Relaxed structures: Fm-3m Al(100) on Cmc21 BaMgF4(010)

6 cells of Al(100) on 2 of BaMgF4(010), with [011] along [001]; the film is strained by +2.5% and −2.6% in the plane and +0.3% along its normal. The learned potential PET-MAD placed the film on the substrate, for up to three pairs of terminations. DFT then relaxed up to 6 Å on each side of the interface, with the rest of the substrate held and the rest of the film rigid, and the same atoms of each slab alone.

The interface (Al36Ba12F48Mg12), relaxed in r2SCAN+rVV10:
108
Lattice="0 5.7646 0 -8.217 0 0 0 0 46.08" pbc="T T F"
F -6.163 4.315 6.833
F -2.054 4.315 6.833
F -6.163 1.431 7.208
F -2.054 1.431 7.208
Ba -4.111 2.891 7.697
Ba -0.003 2.891 7.697
Mg -6.162 5.606 8.274
Mg -2.054 5.606 8.274
F -4.109 5.572 8.444
F 0 5.572 8.444
F -6.163 3.886 9.354
F -2.055 3.886 9.354
F -6.163 0.961 9.906
F -2.054 0.961 9.906
F -8.216 2.664 10.735
F -4.108 2.664 10.735
Mg -6.161 2.69 10.877
Mg -2.053 2.69 10.877
Ba -4.109 5.752 11.705
Ba 0 5.752 11.705
F -6.163 4.199 12.064
F -2.054 4.199 12.064
F -6.163 1.515 12.432
F -2.054 1.515 12.432
F -4.109 4.397 13.954
F 0 4.397 13.954
F -4.109 1.317 14.322
F 0 1.317 14.322
Ba -6.163 2.869 14.681
Ba -2.054 2.869 14.681
Mg -4.109 5.569 15.507
Mg 0 5.569 15.507
F -6.163 5.54 15.631
F -2.054 5.54 15.631
F -4.109 3.819 16.437
F 0 3.819 16.437
F -4.109 0.937 17.072
F 0 0.937 17.072
F -6.163 2.657 17.877
F -2.054 2.657 17.877
Mg -4.109 2.687 18.001
Mg 0 2.687 18.001
Ba -6.163 5.752 18.828
Ba -2.054 5.752 18.828
F -4.109 4.199 19.186
F 0 4.199 19.186
F -4.109 1.515 19.554
F 0 1.515 19.554
F -6.163 4.397 21.076
F -2.054 4.397 21.076
F -6.163 1.317 21.445
F -2.054 1.317 21.445
Ba -4.109 2.869 21.786
Ba 0 2.873 21.801
Mg -6.139 5.567 22.645
Mg -2.078 5.567 22.645
F -4.109 5.555 22.735
F 0 5.541 22.804
F -6.134 3.764 23.517
F -2.083 3.765 23.517
F -6.137 0.933 24.251
F -2.08 0.933 24.251
F 0 2.69 24.952
F -4.108 2.589 25.123
Mg -6.166 2.701 25.16
Mg -2.05 2.701 25.16
Ba 0.001 5.67 25.795
Ba -4.107 0.054 26.07
F -6.12 4.334 26.11
F -2.095 4.333 26.111
F -6.376 1.605 26.819
F -1.84 1.604 26.819
Al -6.816 1.685 28.836
Al -1.399 1.685 28.835
Al -6.835 4.567 29.239
Al -1.376 4.566 29.239
Al -4.107 1.662 29.379
Al -4.106 4.53 29.353
Al -8.214 0.276 31.189
Al -8.214 3.058 31.174
Al -5.499 0.231 31.269
Al -2.711 0.232 31.268
Al -5.504 3.093 31.26
Al -2.707 3.093 31.26
Al -6.854 1.66 33.277
Al -4.105 1.658 33.289
Al -1.356 1.66 33.277
Al -6.856 4.542 33.281
Al -4.105 4.542 33.269
Al -1.353 4.542 33.281
Al -8.213 0.218 35.272
Al -5.474 0.218 35.272
Al -2.735 0.218 35.272
Al -8.213 3.1 35.272
Al -5.474 3.1 35.272
Al -2.735 3.1 35.272
Al -6.847 1.659 37.287
Al -4.108 1.659 37.287
Al -1.369 1.659 37.287
Al -6.847 4.542 37.287
Al -4.108 4.542 37.287
Al -1.369 4.542 37.287
Al -5.478 0.215 39.317
Al -2.739 0.215 39.317
Al 0 0.215 39.317
Al -5.478 3.097 39.317
Al -2.739 3.097 39.317
Al 0 3.097 39.317

The strained slab of Fm-3m Al(100) alone (Al36), relaxed in r2SCAN+rVV10:
36
Lattice="0 5.7646 0 -8.217 0 0 0 0 24" pbc="T T F"
Al -6.84 1.641 6.944
Al -4.101 1.641 6.944
Al -1.362 1.641 6.944
Al -6.84 4.524 6.944
Al -4.101 4.524 6.944
Al -1.362 4.524 6.944
Al -8.209 0.2 8.978
Al -5.47 0.2 8.978
Al -2.731 0.2 8.978
Al -8.209 3.082 8.978
Al -5.47 3.082 8.978
Al -2.731 3.082 8.978
Al -6.839 1.641 11.012
Al -4.1 1.641 11.012
Al -1.361 1.641 11.012
Al -6.839 4.524 11.012
Al -4.1 4.524 11.012
Al -1.361 4.524 11.012
Al -8.208 0.2 13.009
Al -5.469 0.2 13.009
Al -2.73 0.2 13.009
Al -8.208 3.083 13.009
Al -5.469 3.083 13.009
Al -2.73 3.083 13.009
Al -6.842 1.642 15.024
Al -4.103 1.642 15.024
Al -1.364 1.642 15.024
Al -6.842 4.524 15.024
Al -4.103 4.524 15.024
Al -1.364 4.524 15.024
Al -8.211 0.197 17.055
Al -5.472 0.197 17.055
Al -2.733 0.197 17.055
Al -8.211 3.08 17.055
Al -5.472 3.08 17.055
Al -2.733 3.08 17.055
